Relaxed structures from a DFT study of the gas-phase protolysis SiHCl3 + (CH3)2NNH2 → SiCl3NHN(CH3)2 + H2

They can include metastable forms and fragments. Learned potentials proposed many of the starting structures.

A free molecule (2 C, 3 Cl, 7 H, 2 N and 1 Si atoms, singlet), relaxed in ωB97X-D3(BJ):
15
pbc="F F F"
C 0.187 -1.236 1.209
H -0.518 -0.982 2.029
H 1.208 -0.987 1.528
H 0.127 -2.317 1.017
N -0.12 -0.513 -0.017
C -1.433 -0.832 -0.558
H -1.574 -0.293 -1.505
H -2.251 -0.551 0.139
H -1.494 -1.913 -0.751
N 0.021 0.872 0.169
H -0.583 1.324 0.847
Si 1.227 1.606 -0.743
Cl 3.072 0.846 -0.358
Cl 0.925 1.394 -2.741
Cl 1.204 3.581 -0.264

The reactants' complex (2 C, 3 Cl, 9 H, 2 N and 1 Si atoms, singlet), relaxed in ωB97X-D3(BJ):
17
pbc="F F F"
Cl -2.379 -0.684 1.081
Si -1.12 0.96 1.024
H -1.064 1.787 -0.197
Cl -2.391 2.288 2.059
Cl 0.397 0.927 2.428
C 0.657 -1.518 0.24
H -0.207 -2.15 0.479
H 1.236 -1.344 1.154
H 1.277 -2.013 -0.523
N 0.182 -0.22 -0.274
C 1.339 0.608 -0.658
H 1.887 0.118 -1.476
H 0.983 1.592 -0.998
H 1.989 0.746 0.214
N -0.536 -0.492 -1.501
H -0.885 0.409 -1.826
H -1.365 -1.014 -1.224
